Relaxed crystal structures

ThScSn (P63/mmc), relaxed in r2SCAN:
{"group": "P6_3/mmc", "cell": {"a": 5.23, "c": 6.59}, "sites": [["Th", "2a", 0, 0, 0], ["Sc", "2c", "1/3", "2/3", 0.25], ["Sn", "2d", "1/3", "2/3", 0.75]]}

ThScSn (I4/mmm), relaxed in r2SCAN:
{"group": "I4/mmm", "cell": {"a": 4.475, "c": 16.762}, "sites": [["Th", "4e", 0, 0, 0.3225], ["Sc", "4c", 0, 0.5, 0], ["Sn", "4e", 0, 0, 0.1245]]}

ThScSn (I4/mmm), relaxed in PBEsol:
{"group": "I4/mmm", "cell": {"a": 4.419, "c": 16.534}, "sites": [["Th", "4e", 0, 0, 0.3231], ["Sc", "4c", 0, 0.5, 0], ["Sn", "4e", 0, 0, 0.1249]]}

ScTiSn (P4/nmm), relaxed in r2SCAN:
{"group": "P4/nmm", "origin": 2, "cell": {"a": 4.12, "c": 7.644}, "sites": [["Sc", "2c", 0.25, 0.25, 0.3366], ["Ti", "2a", 0.75, 0.25, 0], ["Sn", "2c", 0.25, 0.25, 0.7319]]}

ScTiSn (I4/mmm), relaxed in r2SCAN:
{"group": "I4/mmm", "cell": {"a": 4.132, "c": 15.297}, "sites": [["Sc", "4e", 0, 0, 0.3303], ["Ti", "4c", 0, 0.5, 0], ["Sn", "4e", 0, 0, 0.1344]]}
